Relaxed structures: ScZn2SbO6

One point defect at a time was put into ScZn2SbO6: Sb-on-Sc antisite; Zn vacancy (site 2 of 2); O interstitial. The perfect cell has 40 atoms. Its lattice was held, and the atoms relaxed.

ScZn2SbO6 (R3), relaxed in r2SCAN+D3(BJ)-ATM:
{"group": "R3", "cell": {"a": 5.223, "c": 14.0}, "sites": [["O", "9b", 0.0328, 0.34, 0.7842], ["O", "9b", 0.0413, 0.6775, 0.2886], ["Sb", "3a", 0, 0, 0.7122], ["Sc", "3a", 0, 0, 0.217], ["Zn", "3a", 0, 0, 0.4947], ["Zn", "3a", 0, 0, 0.9998]]}

A neutral Sb-on-Sc antisite in ScZn2SbO6 (R3), 40-atom cell, relaxed in r2SCAN:
{"group": "R3", "cell": {"a": 10.461, "c": 14.038}, "sites": [["O", "9b", 0.0006, 0.3209, 0.4543], ["O", "9b", 0.0032, 0.6469, 0.6185], ["O", "9b", 0.0035, 0.821, 0.4495], ["O", "9b", 0.0059, 0.8409, 0.1128], ["O", "9b", 0.0072, 0.1516, 0.6219], ["O", "9b", 0.0139, 0.1852, 0.9545], ["O", "9b", 0.1575, 0.4752, 0.9583], ["O", "9b", 0.1714, 0.1511, 0.7824], ["Sb", "3a", 0, 0, 0.2214], ["Sb", "3a", 0, 0, 0.711], ["Sb", "9b", 0.0019, 0.4996, 0.713], ["Sc", "9b", 0.0011, 0.4999, 0.2174], ["Zn", "3a", 0, 0, 0.4935], ["Zn", "3a", 0, 0, 0.9966], ["Zn", "9b", 0.0068, 0.5042, 0.4965], ["Zn", "9b", 0.1654, 0.8268, 0.336]]}

A neutral Sb-on-Sc antisite in ScZn2SbO6 (R3), 40-atom cell, relaxed in PBEsol:
{"group": "R3", "cell": {"a": 10.456, "c": 14.024}, "sites": [["O", "9b", 0.0022, 0.3216, 0.4543], ["O", "9b", 0.0033, 0.6478, 0.6183], ["O", "9b", 0.0048, 0.8415, 0.1132], ["O", "9b", 0.0048, 0.8219, 0.4497], ["O", "9b", 0.0068, 0.1519, 0.6215], ["O", "9b", 0.0134, 0.1846, 0.954], ["O", "9b", 0.1571, 0.475, 0.9573], ["O", "9b", 0.1726, 0.1519, 0.7829], ["Sb", "3a", 0, 0, 0.2208], ["Sb", "3a", 0, 0, 0.7112], ["Sb", "9b", 0.0019, 0.4998, 0.7132], ["Sc", "9b", 0.0014, 0.5003, 0.2176], ["Zn", "3a", 0, 0, 0.4939], ["Zn", "3a", 0, 0, 0.9958], ["Zn", "9b", 0.0073, 0.5041, 0.4969], ["Zn", "9b", 0.1655, 0.827, 0.3366]]}

A neutral Sb-on-Sc antisite in ScZn2SbO6 (R3), 40-atom cell, relaxed in r2SCAN+D3(BJ)-ATM:
{"group": "R3", "cell": {"a": 10.446, "c": 14.0}, "sites": [["O", "9b", 0.001, 0.3209, 0.4542], ["O", "9b", 0.0031, 0.647, 0.6184], ["O", "9b", 0.0037, 0.8211, 0.4494], ["O", "9b", 0.0058, 0.8411, 0.1129], ["O", "9b", 0.0071, 0.1516, 0.6217], ["O", "9b", 0.0138, 0.1849, 0.9544], ["O", "9b", 0.157, 0.4745, 0.9578], ["O", "9b", 0.1716, 0.1513, 0.7825], ["Sb", "3a", 0, 0, 0.2216], ["Sb", "3a", 0, 0, 0.7112], ["Sb", "9b", 0.0019, 0.4997, 0.713], ["Sc", "9b", 0.001, 0.5, 0.2175], ["Zn", "3a", 0, 0, 0.494], ["Zn", "3a", 0, 0, 0.9969], ["Zn", "9b", 0.0068, 0.504, 0.4968], ["Zn", "9b", 0.1655, 0.8268, 0.3362]]}

A neutral Zn vacancy (site 2 of 2) in ScZn2SbO6 (R3), 40-atom cell, spin-polarized, relaxed in r2SCAN:
{"group": "R3", "cell": {"a": 10.461, "c": 14.038}, "sites": [["O", "9b", 0.0073, 0.6521, 0.6179], ["O", "9b", 0.0106, 0.8503, 0.1157], ["O", "9b", 0.0117, 0.8105, 0.4427], ["O", "9b", 0.0136, 0.1872, 0.9537], ["O", "9b", 0.0154, 0.3481, 0.1186], ["O", "9b", 0.1568, 0.0045, 0.6279], ["O", "9b", 0.168, 0.1514, 0.7855], ["O", "9b", 0.1702, 0.4829, 0.9548], ["Sb", "3a", 0, 0, 0.7096], ["Sb", "9b", 0.0031, 0.502, 0.7107], ["Sc", "3a", 0, 0, 0.2175], ["Sc", "9b", 0.0127, 0.5031, 0.2173], ["Zn", "3a", 0, 0, 0.9967], ["Zn", "9b", 0.0008, 0.5021, 0.4962], ["Zn", "9b", 0.0048, 0.5059, 0.0089]]}

A neutral Zn vacancy (site 2 of 2) in ScZn2SbO6 (R3), 40-atom cell, spin-polarized, relaxed in PBEsol:
{"group": "R3", "cell": {"a": 10.456, "c": 14.024}, "sites": [["O", "9b", 0.0006, 0.3189, 0.4523], ["O", "9b", 0.0072, 0.6523, 0.6172], ["O", "9b", 0.0097, 0.8507, 0.1161], ["O", "9b", 0.0126, 0.8114, 0.4431], ["O", "9b", 0.0131, 0.1865, 0.9534], ["O", "9b", 0.1572, 0.0042, 0.6275], ["O", "9b", 0.1688, 0.1521, 0.786], ["O", "9b", 0.1702, 0.4833, 0.9541], ["Sb", "3a", 0, 0, 0.7099], ["Sb", "9b", 0.0029, 0.5021, 0.711], ["Sc", "3a", 0, 0, 0.2176], ["Sc", "9b", 0.0126, 0.5035, 0.217], ["Zn", "3a", 0, 0, 0.9972], ["Zn", "9b", 0.001, 0.5022, 0.4966], ["Zn", "9b", 0.0048, 0.5059, 0.0085]]}

A neutral Zn vacancy (site 2 of 2) in ScZn2SbO6 (R3), 40-atom cell, spin-polarized, relaxed in r2SCAN+D3(BJ)-ATM:
{"group": "R3", "cell": {"a": 10.446, "c": 14.0}, "sites": [["O", "9b", 0.0072, 0.6521, 0.6179], ["O", "9b", 0.0106, 0.8503, 0.1158], ["O", "9b", 0.0116, 0.8112, 0.4429], ["O", "9b", 0.0136, 0.1871, 0.9536], ["O", "9b", 0.015, 0.3482, 0.1186], ["O", "9b", 0.1569, 0.0049, 0.6275], ["O", "9b", 0.1683, 0.1515, 0.7854], ["O", "9b", 0.17, 0.4829, 0.9546], ["Sb", "3a", 0, 0, 0.7094], ["Sb", "9b", 0.003, 0.5018, 0.7109], ["Sc", "3a", 0, 0, 0.2176], ["Sc", "9b", 0.0126, 0.5032, 0.2174], ["Zn", "3a", 0, 0, 0.9968], ["Zn", "9b", 0.0009, 0.5022, 0.4965], ["Zn", "9b", 0.0049, 0.506, 0.009]]}

A neutral O interstitial in ScZn2SbO6 (R3), 40-atom cell, relaxed in r2SCAN:
41
Lattice="5.2305 3.0198 -4.6793 -5.2305 3.0198 -4.6793 0 6.0397 4.6793" pbc="T T T"
Zn -2.519 4.485 -6.885
Zn 0.032 9.08 -6.94
O 1.72 6.154 -6.333
O -0.63 4.435 -6.219
O -0.961 7.535 -6.156
Sb 0.044 6.056 -5.293
Zn 0.015 3.088 -4.64
O 2.998 3.224 -4.572
Zn -2.525 7.578 -4.593
O -1.862 2.84 -4.061
O -4.322 4.715 -4.096
O 0.799 7.432 -4.069
O 1.125 10.473 -4.12
O 0.823 4.769 -3.979
O -1.526 5.98 -4.034
O 3.78 5.988 -4.01
O -1.831 9.382 -4.045
O 3.906 2.903 -3.466
Sc 0.03 9.081 -3.096
Sc -2.591 4.501 -3.046
Sc 2.675 4.533 -2.99
Zn -2.548 1.494 -2.274
Zn -0.022 5.999 -2.316
O 1.667 8.896 -1.843
O -0.63 1.488 -1.697
O 1.738 3.119 -1.699
O -3.3 5.991 -1.694
O 1.878 5.963 -1.694
O -0.922 7.681 -1.749
O -3.54 8.909 -1.685
O -0.959 4.371 -1.641
O 4.328 7.717 -1.647
Sb 2.558 7.509 -0.778
Sb 0.073 3.014 -0.651
Sb -2.547 7.502 -0.675
Zn -5.044 9.05 -0.145
Zn -2.553 4.486 0.009
O 1.025 7.514 0.5
O 0.813 4.406 0.591
O -1.712 6.188 0.564
Sc 0.056 6.057 1.568

A neutral O interstitial in ScZn2SbO6 (R3), 40-atom cell, relaxed in PBEsol:
41
Lattice="5.2279 3.0183 -4.6746 -5.2279 3.0183 -4.6746 0 6.0366 4.6746" pbc="T T T"
Zn -2.518 4.479 -6.881
Zn 0.029 9.079 -6.936
O 1.732 6.154 -6.328
O -0.632 4.424 -6.219
O -0.971 7.542 -6.149
Sb 0.044 6.055 -5.29
Zn 0.015 3.087 -4.638
O 2.987 3.235 -4.566
Zn -2.522 7.578 -4.588
O -4.314 4.706 -4.088
O 0.805 7.434 -4.06
O 1.121 10.466 -4.11
O -1.858 2.839 -4.049
O 0.819 4.763 -3.965
O -1.533 5.979 -4.025
O 3.779 5.986 -3.994
O -1.829 9.379 -4.027
O 3.904 2.916 -3.47
Sc 0.031 9.076 -3.095
Sc -2.589 4.497 -3.045
Sc 2.675 4.529 -2.986
Zn -2.544 1.495 -2.278
Zn -0.025 5.992 -2.316
O -0.91 7.679 -1.754
O 1.66 8.904 -1.842
O -0.63 1.475 -1.698
O 1.75 3.116 -1.703
O 1.871 5.948 -1.692
O -3.303 5.976 -1.699
O -3.543 8.907 -1.69
O -0.969 4.373 -1.64
O 4.336 7.72 -1.643
Sb 2.553 7.506 -0.779
Sb 0.076 3.011 -0.652
Sb -2.544 7.494 -0.678
Zn -5.036 9.043 -0.149
Zn -2.55 4.477 0.001
O 1.013 7.51 0.505
O 0.818 4.408 0.596
O -1.708 6.174 0.568
Sc 0.056 6.053 1.567

A neutral O interstitial in ScZn2SbO6 (R3), 40-atom cell, relaxed in r2SCAN+D3(BJ)-ATM:
41
Lattice="5.2229 3.0154 -4.6668 -5.2229 3.0154 -4.6668 0 6.0309 4.6668" pbc="T T T"
Zn -2.517 4.478 -6.873
Zn 0.033 9.067 -6.928
O 1.719 6.145 -6.316
O -0.63 4.427 -6.202
O -0.96 7.527 -6.139
Sb 0.044 6.047 -5.281
Zn 0.017 3.083 -4.631
O 2.997 3.224 -4.564
Zn -2.523 7.566 -4.584
O -4.319 4.707 -4.082
O 0.798 7.42 -4.055
O 1.123 10.46 -4.105
O -1.858 2.836 -4.048
O 0.822 4.761 -3.966
O -1.525 5.971 -4.022
O 3.773 5.98 -3.998
O -1.828 9.367 -4.032
O 3.9 2.895 -3.451
Sc 0.029 9.068 -3.089
Sc -2.587 4.493 -3.039
Sc 2.671 4.527 -2.982
Zn -2.545 1.492 -2.274
Zn -0.022 5.991 -2.313
O 1.663 8.883 -1.837
O -0.629 1.486 -1.696
O 1.738 3.116 -1.692
O -3.295 5.98 -1.688
O 1.874 5.952 -1.686
O -0.917 7.671 -1.743
O -3.535 8.897 -1.682
O -0.96 4.366 -1.636
O 4.325 7.706 -1.642
Sb 2.556 7.499 -0.776
Sb 0.071 3.01 -0.651
Sb -2.544 7.491 -0.674
Zn -5.04 9.036 -0.147
Zn -2.55 4.48 0.005
O 1.028 7.505 0.505
O 0.811 4.398 0.593
O -1.71 6.178 0.565
Sc 0.056 6.048 1.564
